Relaxed structures from a DFT study of randomly placed Ca vacancies in CaSi (Cmcm); 6.2 per 100 lattice sites, or 12% of the Ca sites

They can include metastable forms, forms that only their symmetry keeps from distorting, and reference structures, such as a clean host or a free molecule. Many lattices were held, and may come from another functional. Learned potentials proposed many of the starting structures, and made any amorphous part.

A periodic cell (84 Ca and 96 Si atoms), relaxed in PBEsol with the lattice free:
180
Lattice="-4.4987 -10.6377 -11.5182 -4.4993 -10.6531 11.5326 -15.7418 5.3206 -0.0031" pbc="T T T"
Si -18.021 -5.98 -10.556
Ca -8.988 -9.176 -10.493
Si -11.329 -9.812 -8.671
Ca -20.203 -6.779 -8.656
Ca -15.764 -6.779 -8.653
Ca -11.264 -6.696 -8.709
Si -6.684 -9.891 -8.62
Si -13.529 -4.587 -8.607
Si -17.973 -4.535 -8.61
Ca -6.781 -14.448 -6.772
Si -11.289 -11.344 -6.786
Ca -9.014 -9.257 -6.795
Ca -13.492 -9.132 -6.758
Si -6.7 -11.359 -6.718
Si -15.694 -11.263 -6.747
Ca -17.993 -9.237 -6.663
Ca -4.468 -9.134 -6.679
Si -13.508 -6.098 -6.727
Si -8.994 -6.069 -6.72
Si -4.519 -6.06 -6.69
Si -17.976 -6.03 -6.693
Ca -11.302 -3.797 -6.661
Ca -15.672 -3.758 -6.572
Ca -13.537 -12.159 -4.896
Ca -9.001 -12.14 -4.871
Si -8.987 -15.25 -4.826
Si -20.3 -9.931 -4.803
Si -11.257 -9.95 -4.821
Si -6.746 -9.921 -4.792
Si -15.68 -9.841 -4.802
Ca -11.217 -6.854 -4.826
Ca -20.249 -6.821 -4.785
Ca -6.759 -6.82 -4.757
Si -13.43 -4.695 -4.768
Si -9.002 -4.623 -4.773
Si -4.54 -4.592 -4.771
Ca -15.75 -6.713 -4.711
Si -18.028 -4.588 -4.747
Ca -17.972 -1.404 -4.706
Ca -15.805 -14.416 -3.012
Si -13.474 -16.674 -2.91
Si -9.005 -16.693 -2.881
Ca -11.246 -14.483 -2.902
Si -20.265 -11.386 -2.869
Si -11.254 -11.426 -2.9
Si -6.773 -11.377 -2.867
Si -15.715 -11.321 -2.898
Ca -17.998 -9.237 -2.939
Ca -13.466 -9.167 -2.878
Ca -9.015 -9.196 -2.89
Si -13.417 -6.12 -2.854
Si -9.004 -6.138 -2.879
Ca -11.219 -3.84 -2.856
Si -11.286 -0.815 -2.938
Si -15.81 -0.52 -2.877
Ca -13.447 1.461 -2.883
Ca -6.75 -14.481 -2.847
Ca -4.525 -9.148 -2.804
Si -18.069 -6.073 -2.846
Si -4.546 -6.021 -2.848
Ca -6.841 -3.782 -2.723
Ca -13.607 -1.574 -1.092
Si -17.967 -15.269 -0.982
Si -22.546 -15.201 -0.952
Si -13.485 -15.234 -0.981
Si -9.014 -15.246 -0.955
Ca -17.912 -12.181 -0.954
Si -11.258 -9.988 -0.961
Si -20.185 -9.938 -0.958
Si -6.801 -9.879 -0.966
Si -15.726 -9.841 -0.988
Ca -15.734 -6.731 -1.028
Si -4.489 -4.571 -0.964
Ca -17.949 -1.491 -1.018
Si -11.314 0.54 -0.993
Si -6.696 0.842 -0.957
Ca -15.798 3.856 -0.979
Ca -11.258 -17.431 -0.949
Ca -15.721 -17.33 -0.914
Ca -13.573 -12.182 -0.938
Ca -8.959 -12.186 -0.917
Ca -22.476 -12.04 -0.889
Ca -11.248 -6.873 -0.934
Ca -20.31 -6.779 -0.855
Ca -6.711 -6.789 -0.87
Si -9.034 -4.738 -0.936
Si -18.013 -4.62 -0.94
Si -13.446 -4.649 -0.946
Ca -4.523 -1.511 -0.874
Si -15.698 0.803 -0.917
Ca -9.115 1.516 0.829
Ca -20.248 -14.55 0.917
Si -4.417 -6.029 0.913
Ca -15.721 -3.871 0.947
Si -15.716 -0.727 0.949
Si -6.793 -0.589 0.937
Ca -13.434 1.532 0.9
Ca -8.985 -19.757 0.991
Si -13.461 -16.666 0.975
Si -9.035 -16.682 0.978
Si -18.024 -16.641 0.966
Ca -11.254 -14.515 0.977
Si -20.157 -11.392 0.968
Si -11.258 -11.441 0.975
Si -15.731 -11.279 0.958
Si -6.802 -11.275 0.974
Ca -17.972 -9.159 0.965
Ca -13.474 -9.17 0.972
Ca -9.044 -9.2 0.978
Si -9.036 -6.158 0.99
Si -17.963 -6.068 0.964
Si -13.486 -6.087 0.978
Ca -11.204 -3.843 0.956
Ca -2.27 -3.787 0.96
Si -11.316 -0.793 0.981
Si -2.233 -0.67 0.967
Ca -20.287 -6.768 2.807
Ca -6.656 -6.797 2.777
Si -8.954 -4.651 2.846
Ca -17.995 -1.56 2.812
Ca -9.002 -1.553 2.776
Si -11.263 0.77 2.828
Ca -11.253 -17.465 2.9
Si -9.019 -15.261 2.918
Si -13.489 -15.24 2.916
Ca -17.924 -12.175 2.874
Ca -13.559 -12.182 2.865
Ca -8.953 -12.183 2.864
Ca -22.464 -12.027 2.853
Si -11.254 -9.961 2.902
Si -20.19 -9.923 2.895
Si -15.721 -9.871 2.914
Si -6.787 -9.878 2.911
Ca -15.754 -6.828 2.896
Si -4.412 -4.659 2.867
Si -17.959 -4.64 2.901
Si -13.508 -4.648 2.898
Si -15.734 0.727 2.864
Ca -11.248 -6.746 2.962
Ca -13.426 -1.564 2.99
Ca -6.652 -3.794 4.636
Ca -11.249 -14.493 4.841
Ca -6.765 -14.469 4.819
Si -20.257 -11.351 4.82
Si -15.707 -11.361 4.809
Si -11.224 -11.41 4.832
Si -6.766 -11.366 4.813
Ca -13.471 -9.177 4.832
Ca -8.999 -9.151 4.801
Ca -4.498 -9.181 4.766
Si -18.007 -6.095 4.823
Si -13.554 -6.127 4.807
Si -8.917 -6.053 4.766
Si -4.468 -6.106 4.786
Si -15.782 -0.729 4.779
Ca -17.984 -9.252 4.875
Ca -15.704 -3.836 4.861
Si -20.253 -9.865 6.707
Si -11.221 -9.91 6.735
Si -6.753 -9.877 6.718
Ca -6.731 -6.803 6.67
Ca -11.23 -6.734 6.671
Si -13.569 -4.732 6.75
Si -18.008 -4.61 6.73
Si -8.952 -4.588 6.672
Ca -17.99 -1.494 6.724
Ca -8.954 -12.178 6.827
Ca -13.466 -12.138 6.781
Si -15.695 -9.959 6.752
Ca -15.778 -6.871 6.782
Ca -20.297 -6.836 6.776
Ca -4.505 -9.142 8.641
Si -11.213 -11.326 8.686
Si -6.771 -11.282 8.686
Ca -13.524 -9.239 8.749
Ca -9.001 -9.127 8.66
Si -13.47 -6.145 8.678
Si -18.027 -6.048 8.667
Ca -15.713 -3.905 8.671
Si -6.748 -9.838 10.606

A periodic cell (84 Ca and 96 Si atoms), relaxed in PBEsol with the lattice free:
180
Lattice="0.0074 0.0002 15.3191 15.7475 -5.3328 0.0076 6.738 15.9657 0.0036" pbc="T T T"
Ca 8.912 1.585 0.791
Si 6.747 -0.689 0.95
Si 11.202 -0.728 0.932
Ca 13.492 1.481 0.915
Ca 4.52 1.585 0.949
Si 18.042 4.711 0.936
Ca 15.712 6.769 0.854
Ca 11.349 6.857 0.91
Ca 18.012 12.127 0.93
Ca 15.804 -3.817 1.015
Si 2.289 -0.776 0.954
Si 15.593 -0.807 0.974
Si 13.479 4.528 0.97
Si 4.504 4.73 0.973
Si 9.114 4.673 0.956
Ca 20.265 6.847 0.967
Si 11.125 9.929 0.97
Si 15.853 9.915 0.957
Si 20.267 9.904 0.98
Si 6.72 10.011 0.961
Ca 8.965 12.124 0.965
Ca 15.832 3.738 2.708
Ca 6.818 3.953 2.725
Ca 13.501 9.307 2.683
Ca 8.918 -1.513 2.807
Si 11.197 0.725 2.841
Si 13.527 6.037 2.844
Ca 4.501 9.097 2.779
Ca 8.92 9.107 2.835
Ca 4.568 -1.513 2.873
Ca 13.423 -1.507 2.881
Si 15.635 0.647 2.855
Si 2.291 0.668 2.878
Si 6.762 0.813 2.852
Ca 11.261 3.823 2.866
Si 4.601 6.043 2.888
Si 9.084 6.061 2.889
Si 18.007 6.108 2.881
Ca 17.996 9.162 2.884
Si 11.182 11.349 2.883
Si 6.745 11.429 2.913
Si 15.771 11.374 2.869
Si 20.249 11.379 2.893
Ca 6.76 14.49 2.906
Ca 18.004 1.297 4.586
Ca 15.791 -3.802 4.749
Si 18.005 4.558 4.737
Si 2.248 -0.758 4.813
Si 15.691 -0.751 4.787
Si 6.779 -0.671 4.768
Si 11.221 -0.719 4.781
Ca 4.494 1.437 4.819
Ca 9.008 1.514 4.769
Ca 13.478 1.487 4.766
Si 4.567 4.558 4.767
Si 9.017 4.579 4.795
Si 13.546 4.565 4.76
Ca 6.784 6.811 4.78
Ca 11.283 6.797 4.814
Ca 15.743 6.799 4.752
Ca 20.248 6.802 4.806
Si 6.757 9.917 4.797
Si 11.241 9.851 4.755
Si 15.708 9.916 4.786
Si 20.226 9.912 4.814
Ca 17.962 12.131 4.804
Ca 9.053 12.154 4.847
Ca 13.429 12.168 4.798
Ca 9.019 -1.474 6.71
Ca 13.485 -1.49 6.706
Si 2.192 0.727 6.7
Si 6.833 0.731 6.721
Si 15.759 0.729 6.684
Si 11.257 0.761 6.709
Ca 2.276 3.81 6.672
Ca 6.729 3.806 6.719
Ca 15.796 3.805 6.671
Si 4.499 6.018 6.693
Si 8.963 6.028 6.72
Si 13.56 6.015 6.69
Si 18.009 6.016 6.686
Ca 4.498 9.135 6.677
Ca 13.443 9.105 6.726
Ca 17.956 9.156 6.727
Si 11.251 11.298 6.687
Si 6.772 11.379 6.72
Si 15.686 11.376 6.719
Si 20.211 11.392 6.722
Ca 6.715 14.492 6.702
Ca 11.255 3.95 6.794
Ca 9.043 9.099 6.754
Ca 15.702 -3.818 8.63
Si 2.126 -0.698 8.614
Si 6.904 -0.713 8.624
Si 11.258 -0.706 8.633
Si 15.75 -0.736 8.617
Ca 4.516 1.169 8.621
Ca 13.524 1.503 8.64
Ca 18.008 1.453 8.624
Si 13.585 4.577 8.619
Si 18.017 4.579 8.637
Ca 15.771 6.788 8.628
Ca 20.252 6.799 8.616
Si 6.76 9.895 8.616
Si 11.244 9.867 8.629
Si 15.684 9.915 8.642
Si 20.217 9.899 8.631
Ca 9.144 12.229 8.61
Ca 9.052 1.537 8.671
Si 4.495 4.558 8.658
Si 8.925 4.615 8.666
Ca 6.708 6.778 8.674
Ca 17.943 12.131 8.677
Ca 13.354 12.225 8.663
Si 2.205 0.726 10.525
Si 11.293 0.797 10.522
Ca 11.214 3.9 10.508
Si 13.54 6.01 10.536
Si 18.011 6.084 10.54
Ca 9.018 9.11 10.511
Ca 13.424 9.095 10.533
Si 6.775 11.374 10.521
Si 20.243 11.363 10.542
Ca 6.738 14.491 10.533
Ca 9.068 -1.459 10.637
Ca 13.452 -1.528 10.574
Si 6.785 0.646 10.55
Si 15.766 0.687 10.565
Ca 2.264 3.81 10.564
Ca 15.79 3.821 10.582
Si 4.477 6.033 10.605
Si 8.927 6.084 10.572
Ca 4.506 9.148 10.575
Ca 17.948 9.267 10.625
Si 11.232 11.307 10.563
Si 15.638 11.376 10.558
Ca 6.769 3.745 10.701
Si 6.732 -0.788 12.446
Si 2.27 -0.702 12.449
Si 11.283 -0.621 12.441
Ca 4.52 1.428 12.422
Si 13.484 4.515 12.405
Ca 20.275 6.837 12.436
Ca 9.044 12.172 12.407
Ca 15.769 -3.861 12.47
Si 15.728 -0.826 12.459
Ca 13.56 1.482 12.489
Si 4.414 4.58 12.522
Si 18.024 4.646 12.469
Si 9.072 4.66 12.47
Ca 11.331 6.836 12.466
Ca 15.695 6.762 12.533
Si 6.749 9.909 12.456
Si 11.174 9.861 12.476
Si 15.674 9.913 12.472
Si 20.301 9.912 12.455
Ca 17.881 1.55 12.612
Ca 13.409 12.025 12.555
Ca 6.727 6.668 12.667
Ca 13.4 -1.567 14.314
Ca 8.99 -1.504 14.3
Si 6.686 0.682 14.314
Ca 11.22 3.804 14.307
Si 13.484 5.895 14.348
Si 18.07 6.15 14.343
Ca 18.034 9.245 14.3
Si 6.756 11.427 14.332
Si 15.667 0.601 14.391
Si 2.289 0.737 14.383
Si 11.253 0.759 14.372
Si 4.391 6.063 14.397
Si 9.131 6.086 14.375
Ca 4.493 9.142 14.425
Ca 8.91 9.12 14.408
Si 11.135 11.305 14.363
Si 15.73 11.314 14.373
Si 20.292 11.354 14.385
Ca 11.267 14.402 14.382
Ca 6.783 14.493 14.357
Ca 2.205 3.915 14.541

A periodic cell (84 Ca and 96 Si atoms), relaxed in PBEsol with the lattice free:
180
Lattice="-0.0115 10.6803 -11.5448 -0.0289 -10.6102 -11.4804 -17.943 -0.0149 -0.0318" pbc="T T T"
Si -11.153 -0.607 -22.177
Si -15.745 -0.677 -22.132
Si -6.774 -0.525 -22.126
Si -2.319 -0.777 -22.049
Ca -13.37 -1.483 -20.324
Ca -8.989 -1.426 -20.276
Ca -17.966 -1.462 -20.206
Ca -4.62 -1.469 -20.205
Si -15.722 0.766 -20.214
Si -11.203 0.814 -20.208
Si -2.303 0.75 -20.163
Si -6.777 0.86 -20.157
Ca -15.681 -3.808 -18.301
Si -15.701 -0.708 -18.297
Si -11.21 -0.67 -18.283
Ca -13.466 1.495 -18.281
Ca -11.259 -3.777 -18.243
Ca -6.755 -3.763 -18.227
Ca -2.292 -3.784 -18.229
Si -2.31 -0.71 -18.245
Si -6.783 -0.6 -18.228
Ca -0.032 1.516 -18.244
Ca -9.014 1.578 -18.215
Ca -4.539 1.557 -18.232
Ca -17.964 -1.465 -16.369
Ca -13.469 -1.47 -16.371
Si -13.445 5.986 -16.373
Si -13.477 -4.604 -16.348
Si -17.939 -4.535 -16.338
Si -9.014 -4.517 -16.327
Si -4.5 -4.539 -16.311
Ca -8.937 -1.453 -16.27
Ca -4.608 -1.457 -16.274
Si -11.234 0.728 -16.309
Si -15.704 0.762 -16.35
Si -2.291 0.751 -16.318
Si -6.79 0.905 -16.3
Ca -11.263 3.837 -16.32
Ca -15.715 3.91 -16.288
Ca -2.288 3.856 -16.337
Si -4.525 6.086 -16.3
Si -0.038 6.053 -16.326
Ca -6.842 4.041 -16.186
Si -9.176 6.139 -16.238
Si -13.525 4.583 -14.457
Ca -11.582 7.126 -14.491
Si -13.46 -6.087 -14.423
Si -17.927 -6.004 -14.422
Si -9.045 -5.974 -14.413
Si -4.501 -5.96 -14.388
Ca -15.685 -3.822 -14.42
Ca -11.246 -3.838 -14.421
Si -11.23 -0.782 -14.413
Si -15.709 -0.722 -14.439
Si -2.294 -0.746 -14.408
Si -6.794 -0.515 -14.362
Ca -13.407 1.539 -14.352
Ca -0.029 1.501 -14.411
Ca -4.524 1.558 -14.373
Si -4.47 4.629 -14.388
Si -0.066 4.596 -14.417
Si -9.151 4.662 -14.393
Ca -2.259 6.797 -14.405
Ca -2.253 -3.893 -14.321
Ca -9.109 1.626 -14.227
Ca -15.706 3.898 -12.577
Ca -8.897 8.907 -12.581
Ca -17.92 9.12 -12.575
Ca -15.693 -6.798 -12.489
Ca -11.219 -6.782 -12.493
Ca -6.79 -6.626 -12.531
Si -17.897 -4.579 -12.483
Si -13.467 -4.609 -12.49
Si -4.553 -4.563 -12.451
Si -9.023 -4.53 -12.471
Ca -17.959 -1.502 -12.513
Ca -13.5 -1.497 -12.483
Ca -4.588 -1.486 -12.518
Si -11.29 0.617 -12.457
Si -15.719 0.747 -12.516
Si -2.266 0.716 -12.482
Ca -2.232 3.826 -12.487
Ca -6.854 4.175 -12.473
Si -12.271 4.879 -12.494
Si -17.942 6.031 -12.529
Si -4.419 6.04 -12.472
Ca -4.643 9.089 -12.508
Ca -8.951 -1.379 -12.415
Si -6.746 0.905 -12.419
Si -9.996 5.808 -12.446
Ca -13.446 -9.248 -10.665
Ca -15.611 6.848 -10.735
Ca -8.962 -9.079 -10.585
Ca -4.475 -9.081 -10.577
Ca -0.104 -9.117 -10.56
Si -13.455 -6.056 -10.552
Si -17.935 -6.035 -10.559
Ca -2.273 -3.911 -10.597
Ca -15.699 -3.838 -10.55
Si -2.263 -0.766 -10.569
Si -15.737 -0.721 -10.582
Ca -13.448 1.533 -10.623
Ca -4.474 1.537 -10.561
Ca -0.025 1.491 -10.567
Si -17.954 4.575 -10.613
Si -13.593 4.566 -10.577
Si -4.454 4.61 -10.572
Si -8.81 5.084 -10.567
Ca -2.235 6.794 -10.574
Si -9.006 -5.952 -10.519
Si -4.569 -5.993 -10.523
Ca -11.235 -3.795 -10.522
Ca -6.792 -3.74 -10.522
Si -11.298 -0.774 -10.509
Si -6.702 -0.615 -10.538
Ca -11.079 3.856 -8.943
Ca -6.86 3.87 -8.761
Ca -2.288 -6.789 -8.653
Si -15.734 0.743 -8.662
Si -11.366 0.751 -8.657
Ca -15.695 3.825 -8.713
Si -13.414 6.046 -8.708
Si -4.494 6.046 -8.656
Si -17.91 6.064 -8.714
Ca -15.715 -6.821 -8.648
Ca -11.214 -6.772 -8.617
Ca -6.788 -6.721 -8.581
Si -17.946 -4.579 -8.627
Si -13.482 -4.6 -8.607
Si -9.003 -4.478 -8.575
Si -4.549 -4.542 -8.589
Ca -17.955 -1.501 -8.645
Ca -13.537 -1.496 -8.601
Ca -4.473 -1.478 -8.627
Si -2.244 0.716 -8.639
Si -6.603 0.786 -8.612
Ca -2.232 3.842 -8.645
Si -9.037 6.235 -8.57
Ca -8.98 -1.144 -8.536
Si -11.304 -0.649 -6.759
Si -17.931 4.605 -6.777
Si -13.408 4.565 -6.816
Si -8.991 4.676 -6.785
Si -13.464 -6.123 -6.734
Si -0.023 -6.069 -6.706
Si -4.536 -6.03 -6.684
Ca -2.274 -3.833 -6.681
Si -15.756 -0.693 -6.723
Si -2.255 -0.74 -6.697
Si -6.631 -0.61 -6.706
Ca -13.508 1.454 -6.689
Ca -4.438 1.527 -6.709
Ca -0.033 1.506 -6.708
Si -4.489 4.594 -6.741
Si -9.031 -5.968 -6.646
Ca -15.663 -3.787 -6.595
Ca -11.252 -3.699 -6.634
Ca -6.863 -3.685 -6.533
Ca -15.685 3.822 -4.85
Ca -11.16 3.772 -4.927
Ca -17.921 -1.535 -4.78
Si -11.204 0.687 -4.837
Si -2.251 0.7 -4.773
Si -15.797 0.779 -4.806
Si -6.587 0.797 -4.783
Ca -6.756 3.908 -4.829
Ca -2.228 3.86 -4.797
Ca -4.531 -1.509 -4.734
Ca -8.895 1.483 -3.048
Si -2.261 -0.816 -2.882
Si -15.824 -0.653 -2.913
Si -11.026 -0.658 -2.926
Si -6.695 -0.61 -2.874
Ca -13.444 1.223 -2.92
Ca -4.396 1.573 -2.823
Ca -0.141 1.557 -2.807
Si -15.778 0.756 -0.996
Si -11.077 0.794 -1.044
Si -6.698 0.888 -1.002
Si -2.274 0.581 -0.938
